Relaxed point defects in Ca2GeO4 (I4/mmm)

Each is one defect in a periodic cell, named by the atoms that it adds and removes. Nearby atoms may have rearranged, and its site needn't be the most stable one. Unless it was free, the lattice is the bulk crystal's, which may come from another functional.

Ca in place of one O atom (Ca19Ge9O35, charge +1, atomic moments summing to 0.9 μB), relaxed in r2SCAN:
63
Lattice="-5.5954 -5.5954 -5.8535 -5.5954 5.5954 -5.8535 5.5954 -5.5954 -5.8535" pbc="T T T"
O -5.599 -5.476 -15.594
O -3.698 -7.426 -13.607
O -7.29 -3.725 -13.463
O -3.92 -3.726 -13.467
Ca -1.817 -5.642 -13.354
Ca -5.599 -5.522 -13.376
Ca -5.599 -1.925 -13.374
Ca -1.811 -1.81 -13.359
O -1.864 -3.714 -11.769
Ge 0 -10.964 -11.689
Ge 0.001 -7.676 -11.691
O -1.922 -7.578 -11.655
O 0 -5.675 -11.675
Ge -0.002 -3.723 -11.698
O 0 -1.776 -11.658
Ge -7.441 -0.001 -11.693
Ge -3.749 -0.002 -11.695
O -3.688 -5.601 -11.604
Ge -3.718 -3.733 -11.596
O -7.462 -1.865 -11.573
O -3.728 -1.865 -11.577
O -5.595 -3.761 -11.223
Ca -5.595 -1.418 -10.079
Ca -1.798 -5.649 -10.005
Ca -1.803 -1.816 -10.008
O -0.015 -3.736 -9.817
O -7.368 0.117 -9.783
O -3.819 0.115 -9.786
O -0.003 -7.543 -9.739
O -3.509 -3.743 -9.696
Ca -5.591 -3.742 -8.857
O -5.593 -1.758 -7.897
O -1.898 -1.826 -7.75
O -1.897 -5.651 -7.743
O 1.895 -5.649 -7.745
O -5.579 1.869 -7.713
Ca 0.002 -3.725 -7.581
Ca -3.296 -3.737 -7.46
Ca 3.3 -3.737 -7.459
Ca -3.779 -0.039 -7.5
Ca -3.782 3.777 -7.505
O 0 -5.644 -5.984
O 0.001 -1.805 -5.997
O -1.674 -3.731 -5.904
O 1.676 -3.732 -5.902
O -3.733 1.881 -5.882
O -3.665 -5.495 -5.788
O 3.666 -5.497 -5.797
O -3.672 -1.984 -5.793
Ge -1.851 -1.867 -5.847
Ge 1.852 -1.867 -5.85
O -1.906 -0.006 -5.747
Ge -1.878 1.863 -5.735
Ca 0.001 -0.448 -4.241
Ca -3.799 -0.054 -4.152
Ca -3.793 3.782 -4.156
Ca 0.001 -3.73 -4.096
Ca -3.694 -3.726 -4.024
Ca 3.69 -3.727 -4.026
O -1.774 -1.977 -3.939
O 1.78 -1.975 -3.942
O -2.076 1.852 -3.836
O 0.005 -0.138 -2.063

Ca in place of one Ge atom (Ca19Ge8O36, charge -2), loosely relaxed in r2SCAN:
63
Lattice="-5.5954 -5.5954 -5.8535 -5.5954 5.5954 -5.8535 5.5954 -5.5954 -5.8535" pbc="T T T"
O -3.71 -7.478 -13.603
O -3.71 -3.713 -13.601
Ca -1.859 -5.599 -13.419
Ca -5.594 -1.866 -13.419
Ca -1.833 -1.821 -13.415
O -1.876 -7.418 -11.705
Ge 0 -7.41 -11.703
O -3.731 -5.598 -11.706
O -0.002 -5.598 -11.691
O -1.875 -3.775 -11.709
O -5.594 -3.739 -11.706
Ge -3.721 -3.724 -11.707
O -7.414 -1.88 -11.713
O -3.78 -1.879 -11.705
O -5.594 -0.002 -11.702
Ge -3.783 -0.003 -11.707
O -2.039 -0.007 -11.709
Ca 0.002 -0.004 -11.702
Ca -1.86 -5.596 -9.996
Ca -5.595 -1.865 -9.996
Ca -9.346 -1.835 -10.001
Ca -1.812 -1.836 -9.997
O 0.002 -7.39 -9.785
O -0.002 -3.793 -9.789
O -7.485 -3.704 -9.815
O -3.708 -3.713 -9.814
O -7.392 -0.012 -9.788
O -3.808 0.004 -9.788
O -0.014 -0.002 -9.521
O -5.607 -5.576 -8.037
O -1.776 -5.596 -7.776
O 1.787 -5.602 -7.775
O -5.592 -1.782 -7.772
O -5.592 1.762 -7.777
O -1.884 -1.891 -7.746
O -1.884 1.882 -7.748
Ca -3.776 -3.771 -7.563
Ca 3.778 -3.778 -7.564
Ca 0.002 -3.734 -7.566
Ca -3.736 -0.006 -7.566
Ca -3.766 3.764 -7.563
Ca 0.004 -0.005 -7.446
O -3.553 -5.598 -5.866
Ge -1.81 -5.598 -5.857
O 1.821 -3.721 -5.859
O -5.592 -3.557 -5.857
Ge -1.872 -1.876 -5.853
O 0.001 -1.865 -5.856
Ge 1.875 -1.876 -5.856
O -3.717 -1.819 -5.851
O -1.856 -0.003 -5.85
Ge -5.594 1.808 -5.858
O -3.717 1.811 -5.854
Ge -1.871 1.869 -5.856
O -5.588 3.551 -5.88
O -1.817 -3.722 -5.847
Ca 0.004 -0.005 -4.26
Ca -3.763 -3.77 -4.146
Ca 3.771 -3.783 -4.143
Ca 0.004 -3.737 -4.143
Ca -3.732 -0.003 -4.143
O -1.883 -1.887 -3.958
O 1.881 -1.888 -3.96

Ca in place of one Ge atom (Ca19Ge8O36, charge -1, atomic moments summing to 0.9 μB), loosely relaxed in r2SCAN:
63
Lattice="-5.5954 -5.5954 -5.8535 -5.5954 5.5954 -5.8535 5.5954 -5.5954 -5.8535" pbc="T T T"
O -7.334 -3.715 -13.59
O -3.85 -3.72 -13.589
Ca -1.867 -9.253 -13.385
Ca -1.859 -5.661 -13.41
Ca -9.07 -1.906 -13.419
Ca -5.594 -1.861 -13.402
Ca -2.122 -1.906 -13.421
Ca -5.598 -5.576 -13.345
O -1.887 -3.732 -11.815
O -3.727 -5.604 -11.703
Ge -3.741 -3.744 -11.679
O -7.33 -1.89 -11.698
O -3.856 -1.89 -11.699
Ge -7.394 0.002 -11.681
Ge -3.793 0.002 -11.682
O 0.002 -9.197 -11.559
O -1.88 -7.428 -11.616
Ge 0.002 -7.416 -11.616
O 0.003 -5.571 -11.48
O -5.594 -3.834 -11.505
O -5.594 0.029 -11.4
Ca -1.841 -5.54 -9.985
O 0.003 -3.467 -9.952
Ca -9.322 -1.842 -9.972
Ca -1.865 -1.84 -9.972
Ca -5.592 -1.918 -9.942
O -3.568 -3.696 -9.799
O -3.56 -0.052 -9.783
O -7.63 -0.049 -9.784
O -0.004 -7.42 -9.731
O 0.007 -0.212 -9.643
O -5.592 -4.905 -8.076
O -5.597 1.309 -7.847
O -1.59 -5.567 -7.749
O 1.594 -5.568 -7.749
O -1.924 -1.929 -7.717
O 1.925 -1.927 -7.716
O -5.592 -1.791 -7.68
Ca 0.001 -3.683 -7.613
Ca -3.739 -0.067 -7.556
Ca -3.721 -3.66 -7.53
O -5.596 3.532 -6.617
O -3.549 -5.645 -6.065
O 3.553 -5.64 -6.063
Ge -5.595 1.844 -6.028
O -3.707 1.866 -5.97
O 0.001 -1.851 -5.911
O -1.867 -0.008 -5.854
O -1.836 -3.72 -5.769
O 1.834 -3.72 -5.773
Ge -1.87 -1.873 -5.825
Ge 1.872 -1.874 -5.825
O -3.714 -1.832 -5.757
Ge -1.852 1.852 -5.826
Ca 3.768 -3.845 -4.15
Ca 0.004 -0.114 -4.21
Ca -3.768 -3.852 -4.149
Ca 0.001 -3.68 -4.103
Ca -3.749 0.057 -4.132
O -1.774 -1.83 -3.919
O 1.78 -1.835 -3.918
O -2.031 1.895 -3.946
Ca 0.002 -0.081 -0.118

Ge in place of one O atom (Ca18Ge10O35, charge +2), loosely relaxed in r2SCAN:
63
Lattice="-5.5954 -5.5954 -5.8535 -5.5954 5.5954 -5.8535 5.5954 -5.5954 -5.8535" pbc="T T T"
O -5.503 -5.525 -15.512
O -3.813 -3.718 -13.621
Ca -1.966 -5.62 -13.476
Ca -5.604 -1.898 -13.453
Ca -1.876 -1.932 -13.44
Ca -5.637 -5.532 -13.316
O -1.834 -3.82 -11.897
O -1.847 -7.648 -11.776
Ge -3.689 -3.693 -11.768
O -3.554 -1.853 -11.75
O -7.724 -1.821 -11.764
O -3.698 -5.587 -11.739
O -5.61 -3.607 -11.682
Ge -7.516 -3.661 -11.647
Ge -0.024 -3.734 -11.619
O -0.031 -1.78 -11.642
Ge -3.815 -0.03 -11.621
O -5.626 -0.279 -11.524
Ge -0.171 0.002 -11.395
O 0.066 -5.604 -11.34
Ca -5.548 -5.44 -10.164
O 0.011 -7.893 -9.984
Ca -1.906 -5.603 -10.036
Ca -9.344 -1.827 -9.958
Ca -1.895 -1.809 -9.987
O -3.584 -3.692 -9.893
Ca -5.534 -1.963 -9.874
O -7.693 0.056 -9.883
O -3.539 -7.412 -9.78
O -7.423 -3.62 -9.75
O -0.237 -3.558 -9.763
O -3.728 -0.065 -9.736
O -1.585 -5.576 -7.804
Ca -2.849 -3.568 -7.797
O 1.771 -5.517 -7.7
O 1.776 -1.916 -7.686
O -1.68 -1.69 -7.691
O -5.694 -1.475 -7.711
O -5.458 1.831 -7.66
O -1.947 1.827 -7.665
Ca 0.116 -3.722 -7.563
Ca 3.328 -3.681 -7.553
Ca -3.844 3.666 -7.555
Ge -5.187 -4.543 -7.459
Ca -3.73 0.051 -7.509
O -3.713 -5.307 -6.227
O -3.751 -2.103 -6.082
Ge -1.838 -5.599 -5.904
O -1.571 -3.718 -5.904
Ge -5.587 -1.762 -5.907
O 3.628 -5.41 -5.769
Ge 1.833 -1.858 -5.778
Ge -1.838 -1.84 -5.786
O 1.657 -3.738 -5.735
O -1.934 0.031 -5.714
O 0 -1.721 -5.612
O -3.783 1.859 -5.614
Ca -3.692 -3.737 -4.173
Ca -0.054 -3.783 -4.081
Ca -3.633 -0.038 -4.086
Ca 3.57 -3.651 -4.044
O -2.119 -1.975 -3.961
O -0.153 -0.536 -2.277

Ge in place of one O atom (Ca18Ge10O35, charge +4), loosely relaxed in r2SCAN:
63
Lattice="-5.5954 -5.5954 -5.8535 -5.5954 5.5954 -5.8535 5.5954 -5.5954 -5.8535" pbc="T T T"
O -3.76 -3.76 -13.658
Ca -1.851 -9.316 -13.457
Ca -1.853 -1.88 -13.459
Ca -1.864 -5.596 -13.445
Ca -5.514 -1.809 -13.412
Ca -5.254 -5.598 -13.264
O -1.853 -7.483 -11.876
O -1.854 -3.708 -11.877
O -7.461 -1.927 -11.91
O -0.099 -5.598 -11.772
O -5.594 -3.751 -11.822
Ge -3.721 -3.721 -11.764
O -3.637 -5.597 -11.716
O -3.715 -1.852 -11.694
O -5.53 0.001 -11.692
O 0.027 -9.396 -11.49
O 0.038 -1.801 -11.486
O -9.364 0.001 -11.462
Ca -1.904 -8.894 -10.124
Ca -1.904 -2.296 -10.128
Ca -5.496 -5.598 -10.03
Ca -1.855 -5.596 -10.013
Ca -9.159 -1.952 -10.043
Ca -5.594 -1.916 -10.017
O -3.708 -7.432 -9.87
O -3.707 -3.763 -9.87
O -7.358 -0.001 -9.873
O -0.107 -7.377 -9.823
O -0.111 -3.82 -9.822
O -7.365 -3.572 -9.806
O -3.504 -0.001 -9.717
Ge -1.789 0 -8.92
O -5.465 -5.599 -7.827
O 1.931 -5.599 -7.778
O 1.834 -1.838 -7.805
O -2.028 -1.528 -7.831
O -2.03 1.526 -7.828
O -1.947 -5.6 -7.738
O -5.485 -1.98 -7.729
O -5.485 1.975 -7.728
Ca 0.084 -3.789 -7.56
Ca -3.738 -3.73 -7.592
Ca -3.737 3.725 -7.591
Ca -4.034 -0.002 -7.426
O -1.867 -3.672 -6.061
Ge -5.564 -5.599 -6.044
O 0.003 -1.852 -5.967
Ge -1.842 -5.596 -5.889
Ge 1.94 -5.598 -5.911
O 3.801 -5.609 -5.908
Ge -5.583 -1.885 -5.857
Ge 1.876 -1.878 -5.911
Ge -5.582 1.88 -5.855
O 1.891 -3.748 -5.843
O -3.721 -1.811 -5.765
Ge -1.851 -1.823 -5.801
O -3.721 1.804 -5.761
Ge -1.851 1.818 -5.799
O -1.817 -0.003 -5.63
Ca 0.003 -3.684 -4.163
Ca -3.568 -3.646 -4.189
Ca -3.804 -0.003 -4.142
O -1.771 -2.031 -3.954

Ge in place of one O atom (Ca18Ge10O35, charge +6), loosely relaxed in r2SCAN:
63
Lattice="-5.5954 -5.5954 -5.8535 -5.5954 5.5954 -5.8535 5.5954 -5.5954 -5.8535" pbc="T T T"
O -3.802 -3.74 -13.649
Ca -1.899 -5.597 -13.503
Ca -1.8 -9.266 -13.413
Ca -5.566 -1.941 -13.439
Ca -1.8 -1.93 -13.414
Ca -5.47 -5.598 -13.267
O -1.861 -7.357 -11.87
O -1.861 -3.838 -11.87
O -7.528 -1.949 -11.939
Ge -3.743 -3.745 -11.779
O -5.62 -3.634 -11.816
O -3.805 -5.598 -11.72
O -0.06 -5.598 -11.744
O -3.586 -1.815 -11.672
O 0.03 -9.332 -11.583
O 0.031 -1.864 -11.585
Ge -7.421 -3.758 -11.509
O -9.398 -0.002 -11.18
O -1.52 -0.004 -10.832
Ca -1.824 -8.748 -10.161
Ca -1.823 -2.448 -10.161
Ca -1.908 -5.597 -10.031
Ca -5.569 -1.88 -10.001
O -3.73 -7.434 -9.883
Ca -5.465 -5.597 -9.946
O -3.73 -3.761 -9.883
O -7.177 -0.002 -9.948
O 0.007 -7.356 -9.84
O 0.009 -3.839 -9.84
O -3.892 -0.002 -9.767
O -7.38 -3.591 -9.729
Ge -2.195 -0.003 -9.178
O -1.796 -1.409 -8.185
O -1.795 1.404 -8.185
O 1.792 -1.858 -7.796
O -2.242 -5.598 -7.723
O 2.343 -5.597 -7.702
O -5.484 -1.929 -7.74
O -5.484 1.924 -7.741
Ca -3.779 -3.696 -7.6
Ca 0.029 -3.658 -7.586
Ca -3.779 3.692 -7.6
Ca -4.051 -0.003 -7.392
O 0.012 -5.597 -6.217
O -1.933 -3.65 -6.086
Ge 1.806 -5.597 -5.978
O -0.025 -1.966 -5.962
Ge -5.491 -5.598 -5.915
Ge -1.882 -5.597 -5.915
Ge 1.853 -1.855 -5.926
Ge -5.556 -1.841 -5.885
O -3.647 -1.735 -5.855
O -3.647 1.731 -5.856
Ge -5.556 1.837 -5.886
O 2.011 -3.785 -5.819
Ge -1.826 -1.842 -5.656
O -1.665 -0.002 -5.74
Ca -3.619 -3.57 -4.158
Ca -3.619 3.565 -4.158
Ca 0.027 -3.72 -4.148
Ca -3.771 -0.002 -4.071
O -1.784 -2.009 -3.876
O -0.034 -0.002 -1.831

Ge in place of one O atom (Ca18Ge10O35, charge -2), loosely relaxed in r2SCAN:
63
Lattice="-5.5954 -5.5954 -5.8535 -5.5954 5.5954 -5.8535 5.5954 -5.5954 -5.8535" pbc="T T T"
O -5.596 -5.427 -15.735
O -7.319 -3.759 -13.568
O -3.872 -3.76 -13.569
Ca -5.595 -5.543 -13.41
Ca -1.903 -5.501 -13.427
Ca -1.899 -1.976 -13.424
Ca -5.596 -1.927 -13.433
O -1.957 -7.304 -11.894
O -9.236 -0.178 -11.877
O -1.954 -0.178 -11.876
O -1.869 -3.74 -11.821
Ge -7.457 -3.732 -11.662
Ge -3.734 -3.732 -11.662
Ge 0 -3.74 -11.661
O -7.334 -1.891 -11.691
O -3.858 -1.891 -11.696
Ge -3.761 -7.424 -11.618
O -3.841 -5.576 -11.613
Ge -7.43 -0.047 -11.639
Ge -3.761 -0.047 -11.64
O 0.001 -5.59 -11.468
O 0.001 -1.892 -11.47
O -5.596 -3.737 -11.428
O -5.595 0.003 -11.332
Ca -1.764 -9.338 -10.083
Ca -1.805 -5.689 -10.013
Ca -9.393 -1.769 -10.006
Ca -1.795 -1.77 -10.006
O 0 -7.654 -9.892
Ca -5.595 -5.504 -9.867
Ca -5.593 -1.948 -9.883
O -3.435 -7.513 -9.77
O -3.43 -3.691 -9.826
O -0.002 -3.735 -9.763
O -7.726 0.018 -9.782
O -3.466 0.016 -9.782
O -5.595 -1.05 -7.916
O -1.586 -5.598 -7.705
O 1.586 -5.597 -7.706
Ca -3.026 -3.713 -7.709
Ca 3.026 -3.713 -7.708
O -1.57 -1.844 -7.685
O 1.572 -1.843 -7.685
O -5.596 1.854 -7.697
Ca -3.693 0.094 -7.573
Ca -3.697 3.619 -7.57
Ca 0 -3.735 -7.508
Ge -5.594 -3.739 -7.324
Ge -5.595 -1.806 -6.106
O -3.638 -1.709 -6.041
O -3.726 1.855 -5.968
O -1.797 -3.736 -5.782
O 1.797 -3.736 -5.78
Ge -1.834 -1.829 -5.765
O -1.754 0.019 -5.761
O 0 -1.875 -5.44
Ca -3.831 -3.743 -4.23
Ca -3.789 -0.094 -4.16
Ca 0 -3.75 -4.052
O -2.168 1.899 -3.972
O -2.159 -1.918 -3.917
O 0 -0.834 -2.062
Ge 0 -0.082 -0.246

Ge in place of one O atom (Ca18Ge10O35, charge +3, atomic moments summing to 0.7 μB), loosely relaxed in r2SCAN:
63
Lattice="-5.5954 -5.5954 -5.8535 -5.5954 5.5954 -5.8535 5.5954 -5.5954 -5.8535" pbc="T T T"
O -3.773 -3.77 -13.67
Ca -1.859 -5.596 -13.454
Ca -1.806 -9.346 -13.428
Ca -1.806 -1.852 -13.431
Ca -5.513 -1.81 -13.417
Ca -5.295 -5.599 -13.284
O -1.865 -7.451 -11.859
O -1.865 -3.74 -11.86
O -7.449 -1.936 -11.91
O -5.593 -3.752 -11.815
Ge -3.731 -3.732 -11.769
O -3.672 -5.598 -11.726
O -0.087 -5.597 -11.746
O -3.713 -1.867 -11.69
O -5.526 0.001 -11.676
O 0.029 -9.309 -11.597
O 0.038 -1.886 -11.596
O -9.272 -0.001 -11.636
Ca -1.887 -8.868 -10.112
Ca -1.888 -2.32 -10.116
Ca -9.168 -1.927 -10.055
Ca -5.495 -5.597 -9.988
Ca -1.853 -5.595 -10.017
Ca -5.589 -1.895 -10.014
O -3.712 -7.42 -9.858
O -3.711 -3.775 -9.859
O -7.377 0 -9.877
O -0.093 -7.375 -9.818
O -0.096 -3.819 -9.817
O -7.365 -3.576 -9.793
O -3.594 -0.004 -9.704
Ge -1.83 0.001 -8.965
O -1.823 -5.602 -7.775
O 1.89 -5.597 -7.774
O 1.821 -1.831 -7.815
O -2.007 -1.519 -7.838
O -2.012 1.52 -7.835
O -5.524 -5.597 -7.746
O -5.5 -1.903 -7.749
O -5.5 1.899 -7.748
Ca -3.771 -3.761 -7.562
Ca 0.085 -3.788 -7.564
Ca -3.769 3.757 -7.56
Ca -4.027 -0.002 -7.421
O -1.855 -3.664 -6.066
O 0.003 -1.852 -5.96
Ge -5.575 -5.598 -5.875
Ge -1.817 -5.597 -5.915
Ge 1.926 -5.598 -5.899
O 3.748 -5.608 -5.895
Ge -5.577 -1.862 -5.864
Ge 1.865 -1.868 -5.915
Ge -5.576 1.858 -5.862
O 1.893 -3.734 -5.835
O -3.707 -1.803 -5.765
Ge -1.844 -1.825 -5.794
O -3.706 1.795 -5.761
Ge -1.845 1.818 -5.792
O -1.792 -0.004 -5.616
Ca -3.575 -3.674 -4.202
Ca 0.008 -3.704 -4.16
Ca -3.793 -0.004 -4.132
O -1.772 -2.029 -3.941

Ge in place of one O atom (Ca18Ge10O35, charge +1, atomic moments summing to 0.6 μB), loosely relaxed in r2SCAN:
63
Lattice="-5.5954 -5.5954 -5.8535 -5.5954 5.5954 -5.8535 5.5954 -5.5954 -5.8535" pbc="T T T"
O -5.501 -5.596 -15.586
O -3.804 -3.735 -13.582
Ca -5.61 -5.568 -13.359
Ca -1.916 -5.589 -13.431
Ca -9.243 -1.901 -13.354
Ca -5.567 -1.887 -13.433
Ca -1.922 -1.946 -13.438
O -1.808 -3.825 -11.818
O -7.439 -1.863 -11.844
O -1.852 -7.601 -11.741
O -3.654 -5.599 -11.713
Ge -7.455 -3.697 -11.651
Ge -3.677 -3.717 -11.713
Ge 0.023 -3.719 -11.669
O -3.611 -1.867 -11.737
Ge -7.389 -0.024 -11.693
O -5.569 -3.745 -11.558
Ge -3.77 -0.021 -11.6
O -5.583 -0.176 -11.496
Ge -0.047 0.004 -11.514
O -1.937 0.167 -11.521
O 0.159 -5.598 -11.282
Ca -5.482 -5.589 -10.11
O 0.007 -7.92 -9.964
Ca -1.869 -5.613 -10.03
Ca -9.301 -1.807 -9.995
Ca -1.851 -1.811 -10.002
O -3.493 -3.686 -9.862
Ca -5.583 -1.917 -9.87
O -7.602 -3.459 -9.8
O -0.044 -3.431 -9.819
O -7.546 0.008 -9.799
O -3.629 -7.375 -9.749
O -3.741 -0.049 -9.715
O -1.625 -5.582 -7.798
O 1.669 -5.526 -7.665
Ca -2.996 -3.68 -7.719
O 1.752 -1.87 -7.691
O -1.723 -1.756 -7.694
O -5.655 -1.403 -7.686
O -5.524 1.758 -7.701
O -1.806 1.774 -7.685
Ge -5.467 -4.444 -7.645
Ca 0.065 -3.692 -7.573
Ca 3.207 -3.695 -7.581
Ca -3.727 0.039 -7.508
O -5.656 3.822 -6.063
O -3.622 -5.54 -5.958
O -3.758 -2.172 -6.046
O -1.597 -3.744 -5.901
Ge -5.572 -1.785 -5.897
O -3.73 1.955 -5.85
Ge -1.859 -1.878 -5.794
Ge 1.843 -1.854 -5.787
O 1.684 -3.712 -5.736
O -0.008 -1.74 -5.673
O -1.95 0.001 -5.689
Ca -3.675 -3.784 -4.138
Ca -0.04 -3.82 -4.078
Ca 3.617 -3.688 -4.061
O -2.097 -2.06 -3.971
Ca -3.52 0.025 -4.018
O -1.159 0.029 -2.453

Ge in place of one O atom (Ca18Ge10O35, charge +5, atomic moments summing to 0.7 μB), loosely relaxed in r2SCAN:
63
Lattice="-5.5954 -5.5954 -5.8535 -5.5954 5.5954 -5.8535 5.5954 -5.5954 -5.8535" pbc="T T T"
O -3.75 -3.753 -13.664
Ca -1.894 -5.597 -13.479
Ca -1.812 -9.256 -13.443
Ca -5.504 -1.859 -13.42
Ca -1.812 -1.94 -13.441
Ca -5.414 -5.599 -13.268
O -5.61 -3.635 -11.866
O -7.514 -1.93 -11.939
O -1.862 -7.377 -11.838
O -1.862 -3.818 -11.837
Ge -3.74 -3.739 -11.779
O -3.783 -5.598 -11.714
O -3.614 -1.846 -11.69
Ge -7.426 -3.761 -11.611
O 0.015 -9.347 -11.527
O 0.017 -1.849 -11.526
O -9.409 -0.002 -11.326
O -1.709 -0.005 -11.121
Ca -1.86 -8.769 -10.104
Ca -1.86 -2.425 -10.105
Ca -5.495 -5.597 -9.973
Ca -1.879 -5.597 -10.037
Ca -9.172 -1.987 -10.037
Ca -5.569 -1.884 -10.016
O -3.756 -7.43 -9.878
O -3.756 -3.766 -9.878
O -7.25 0 -9.93
O -0.025 -7.338 -9.823
O -0.026 -3.858 -9.823
O -7.355 -3.596 -9.791
O -3.73 -0.001 -9.726
Ge -1.983 0 -9.106
O -1.998 -1.483 -8.01
O -2.003 1.482 -8.005
O 1.843 -1.846 -7.811
O -2.123 -5.598 -7.748
O 2.255 -5.597 -7.699
O -5.501 -1.97 -7.731
O -5.501 1.966 -7.731
Ca -3.768 -3.714 -7.597
Ca 0.092 -3.741 -7.567
Ca -3.768 3.708 -7.598
Ca -4.033 -0.002 -7.424
O 0.072 -5.597 -6.051
O -1.919 -3.669 -6.088
Ge -5.552 -5.598 -5.956
O -0.014 -1.966 -6.011
Ge -1.852 -5.597 -5.92
Ge 1.933 -5.598 -5.891
Ge 1.855 -1.861 -5.926
Ge -5.565 -1.848 -5.868
O -5.665 -0.002 -5.926
Ge -5.564 1.843 -5.867
O 1.983 -3.754 -5.837
O -3.675 -1.753 -5.811
Ge -1.83 -1.84 -5.756
O -3.675 1.747 -5.809
O -1.674 -0.003 -5.736
Ca 0.027 -3.716 -4.162
Ca -3.578 -3.612 -4.183
Ca -3.741 -0.002 -4.093
O -1.761 -2.005 -3.937
O -0.041 -0.003 -1.875

Ge in place of one O atom (Ca18Ge10O35, charge -1, atomic moments summing to 0.6 μB), relaxed in r2SCAN:
63
Lattice="-5.5954 -5.5954 -5.8535 -5.5954 5.5954 -5.8535 5.5954 -5.5954 -5.8535" pbc="T T T"
O -5.596 -5.431 -15.751
O -7.356 -3.756 -13.568
O -3.835 -3.758 -13.569
Ca -5.595 -5.552 -13.41
Ca -1.902 -5.532 -13.422
Ca -1.884 -1.951 -13.421
Ca -5.595 -1.917 -13.414
O -1.96 -7.491 -11.932
O -1.853 -3.744 -11.774
Ge -3.714 -3.733 -11.672
Ge 0 -3.739 -11.662
O -7.479 -1.888 -11.682
O -3.713 -1.888 -11.687
O -3.73 -5.58 -11.624
Ge -7.416 -0.039 -11.637
Ge -3.775 -0.039 -11.637
O 0 -5.611 -11.463
O -5.596 -3.723 -11.526
O 0.001 -1.862 -11.485
O -5.596 -0.136 -11.306
Ca -1.803 -9.336 -10.051
Ca -1.816 -5.702 -10.003
Ca -9.379 -1.769 -10.006
Ca -1.811 -1.77 -10.006
O 0 -7.65 -9.895
Ca -5.596 -5.465 -9.877
Ca -5.592 -1.991 -9.871
O -3.431 -7.526 -9.776
O -3.528 -3.705 -9.801
O -0.002 -3.723 -9.776
O -7.745 0.035 -9.787
O -3.448 0.033 -9.787
O -5.596 -1.096 -7.901
O -1.574 -5.603 -7.714
O 1.576 -5.601 -7.715
Ca -3.013 -3.727 -7.678
Ca 3.016 -3.726 -7.677
O -1.574 -1.849 -7.702
O 1.577 -1.848 -7.702
O -5.595 1.858 -7.689
Ca 0 -3.731 -7.554
Ca -3.694 0.064 -7.568
Ca -3.712 3.645 -7.566
Ge -5.596 -3.733 -7.301
O -3.638 -5.564 -6.082
O 3.638 -5.565 -6.081
O -3.635 -1.895 -6.081
Ge -5.595 -1.813 -6.037
O -3.743 1.85 -5.92
O -1.653 -3.736 -5.812
O 1.653 -3.736 -5.811
Ge -1.818 -1.838 -5.767
Ge 1.819 -1.838 -5.766
O -1.865 0.015 -5.773
Ge -1.881 1.862 -5.818
O 0 -1.754 -5.427
Ca -3.794 -3.74 -4.198
Ca -3.778 -0.105 -4.15
Ca 0 -3.75 -4.06
O -2.164 -1.931 -3.924
O -2.07 1.886 -3.946
O 0 -0.771 -2.058
Ge 0 -0.06 -0.19

Ge in place of one Ca atom (Ca17Ge10O36, charge +2), loosely relaxed in r2SCAN:
63
Lattice="-5.5954 -5.5954 -5.8535 -5.5954 5.5954 -5.8535 5.5954 -5.5954 -5.8535" pbc="T T T"
O -5.594 -5.595 -14.79
O -3.448 -7.735 -13.626
O -3.454 -3.451 -13.625
O -7.734 -3.448 -13.625
Ca -1.824 -9.363 -13.469
Ca -9.363 -1.826 -13.469
Ca -1.827 -1.827 -13.469
Ca -1.839 -5.597 -13.42
Ca -5.597 -1.838 -13.42
Ge -5.594 -5.594 -13.053
O -3.886 -5.595 -12.183
O -5.595 -3.886 -12.182
Ge -3.683 -3.683 -11.792
Ge 0 -7.453 -11.656
Ge 0 -3.738 -11.658
Ge -7.452 0 -11.657
Ge -3.739 0 -11.658
O -1.864 -7.394 -11.559
O -1.864 -3.797 -11.562
O -7.395 -1.864 -11.558
O -3.795 -1.864 -11.559
O 0 -9.384 -11.434
O 0 -1.806 -11.436
O -9.384 0.001 -11.435
O -1.806 0.001 -11.434
Ca -1.877 -9.311 -9.933
Ca -1.854 -5.595 -9.936
O -3.921 -3.921 -9.948
Ca -5.595 -1.851 -9.936
Ca -1.878 -1.879 -9.934
O 0.001 -7.301 -9.776
O 0.001 -3.885 -9.777
O -7.305 0.004 -9.776
O -3.886 0.004 -9.776
O -2.145 -2.143 -7.773
O -2.093 -5.595 -7.669
O 2.096 -5.595 -7.669
O -5.595 -2.091 -7.669
O -5.595 2.095 -7.669
Ca -3.771 -3.77 -7.615
Ca -0.001 -3.762 -7.565
Ca -3.76 -0.001 -7.566
O 0 -1.709 -6.334
O -1.709 0.001 -6.333
O 0 -5.598 -6.059
O -5.597 0 -6.058
Ge -5.595 -5.594 -5.951
Ge -1.912 -1.911 -5.941
Ge 1.912 -1.911 -5.94
Ge -1.912 1.912 -5.939
O -1.797 -3.731 -5.711
O 1.797 -3.731 -5.713
O -3.731 -1.798 -5.709
O -3.731 1.797 -5.712
Ca 0 0 -4.155
Ca -3.718 -3.717 -4.079
Ca 0.001 -3.742 -4.083
O -1.674 -1.676 -4.096
O 1.672 -1.678 -4.095
Ca -3.741 0.001 -4.082
O -1.676 1.673 -4.095
Ca -3.717 3.717 -4.08
O -0.001 -0.001 -1.895
